Relaxed crystal structures

Gd2O3 (C2/m), relaxed in r2SCAN:
{"group": "C2/m", "cell": {"a": 14.123, "b": 3.563, "c": 8.756, "beta": 100.09}, "sites": [["Gd", "4i", 0.1349, 0, 0.4883], ["Gd", "4i", 0.1905, 0, 0.1377], ["Gd", "4i", 0.4669, 0, 0.1871], ["O", "2a", 0, 0, 0], ["O", "4i", 0.0281, 0, 0.6565], ["O", "4i", 0.2954, 0, 0.3754], ["O", "4i", 0.3249, 0, 0.0288], ["O", "4i", 0.3719, 0, 0.7165]]}

Gd3FeO6 (Cmc21), relaxed in r2SCAN:
{"group": "Cmc2_1", "cell": {"a": 8.971, "b": 11.256, "c": 5.495}, "sites": [["Gd", "4a", 0, 0.1032, 0], ["Gd", "8b", 0.1926, 0.3943, 0.0451], ["Fe", "4a", 0, 0.3081, 0.5766], ["O", "4a", 0, 0.2839, 0.2383], ["O", "4a", 0, 0.4602, 0.7248], ["O", "8b", 0.1569, 0.2374, 0.7533], ["O", "8b", 0.1603, 0.0151, 0.2734]]}

NaGdO2 (I41/amd), relaxed in r2SCAN:
{"group": "I4_1/amd", "origin": 2, "cell": {"a": 4.652, "c": 10.472}, "sites": [["Na", "4a", 0, 0.75, 0.125], ["Gd", "4b", 0, 0.25, 0.375], ["O", "8e", 0, 0.25, 0.153]]}

SrCaO2 (I41/amd), relaxed in r2SCAN:
{"group": "I4_1/amd", "origin": 2, "cell": {"a": 5, "c": 9.927}, "sites": [["Sr", "4a", 0, 0.75, 0.125], ["Ca", "4b", 0, 0.25, 0.375], ["O", "8e", 0, 0.25, 0.135]]}
